Relaxed structures: Al0.3125Ga0.6875As/GaAs0.625P0.375 on GaAs(001)

Each layer is strained to the substrate's lattice, and an alloy is one quasirandom cell.

A superlattice of the two layers (Al9As41Ga39P7), relaxed in r2SCAN:
96
Lattice="7.9917 0 0 0 7.9917 0 0 0 33.4573" pbc="T T T"
Ga 3.994 4.034 0.708
Al 7.99 4.002 0.734
Al 3.996 7.95 0.719
Al 7.99 7.988 0.745
As 2.002 4.002 2.133
As 5.987 4 2.134
As 2.005 7.986 2.137
As 5.985 7.988 2.138
Ga 2.007 1.999 3.545
Al 5.983 1.998 3.542
Ga 2 5.993 3.554
Ga 5.992 5.992 3.552
As 7.989 2 4.945
As 3.997 1.998 4.962
As 3.997 5.993 4.963
As 7.991 5.993 4.959
Ga 0.002 0.002 6.365
Ga 0.002 3.994 6.366
Ga 3.994 3.997 6.371
Ga 3.994 7.991 6.371
As 1.998 0.003 7.78
As 5.994 0 7.776
As 1.997 3.993 7.778
As 5.995 3.995 7.775
Al 1.997 2 9.188
Ga 5.993 1.999 9.185
Ga 1.998 5.992 9.181
Ga 5.994 5.992 9.184
As 0.001 1.998 10.598
As 3.994 1.996 10.598
As 0.002 5.994 10.597
As 3.995 5.995 10.599
Al 3.999 0.001 12.011
Ga 3.997 3.996 12.01
Al 7.989 3.997 12.002
Al 7.99 7.991 12.004
As 1.996 0.003 13.411
As 5.997 0.003 13.415
As 1.993 3.992 13.417
As 5.998 3.991 13.42
Ga 1.993 1.996 14.837
Al 6 1.994 14.833
Ga 2.001 5.995 14.82
Ga 5.992 5.994 14.822
As 3.999 1.993 16.232
As 0.002 5.996 16.228
As 3.996 5.997 16.231
As 7.99 1.995 16.254
Ga 3.995 0 17.646
Ga 0.003 4.01 17.648
Ga 3.995 3.994 17.631
Ga 0.003 7.977 17.66
As 2.006 4.006 19.044
As 5.987 4.004 19.042
As 2.006 7.981 19.066
As 5.987 7.982 19.064
Ga 2 2.007 20.443
Ga 5.992 2.007 20.442
Ga 2.043 5.982 20.48
Ga 5.95 5.982 20.478
As 0 2.016 21.847
As 3.996 2.013 21.847
As 0 5.976 21.844
P 3.997 5.976 21.833
Ga 3.996 4.049 23.234
Ga 3.996 7.936 23.164
Ga 0 7.99 23.214
Ga 0 4 23.285
P 2.013 4.012 24.578
P 5.978 4.012 24.578
As 2.014 7.977 24.585
As 5.978 7.978 24.585
Ga 2.05 2.049 25.913
Ga 5.941 2.049 25.913
Ga 2.001 5.945 25.959
Ga 5.991 5.945 25.959
As 0 2.015 27.271
P 3.996 2.016 27.269
P 0 5.976 27.268
P 3.996 5.977 27.269
Ga 0 4.05 28.642
Ga 3.996 3.999 28.593
Ga 0 7.937 28.61
Ga 3.996 7.99 28.562
As 2.014 4.013 30.018
As 5.977 4.014 30.019
As 2.015 7.975 29.996
As 5.977 7.975 29.997
Ga 1.999 1.995 31.384
Ga 5.992 1.995 31.384
Ga 2.057 5.998 31.44
Ga 5.934 5.998 31.442
As 0 1.995 32.797
As 3.995 1.992 32.798
As 0.001 6 32.794
P 3.995 5.998 32.817
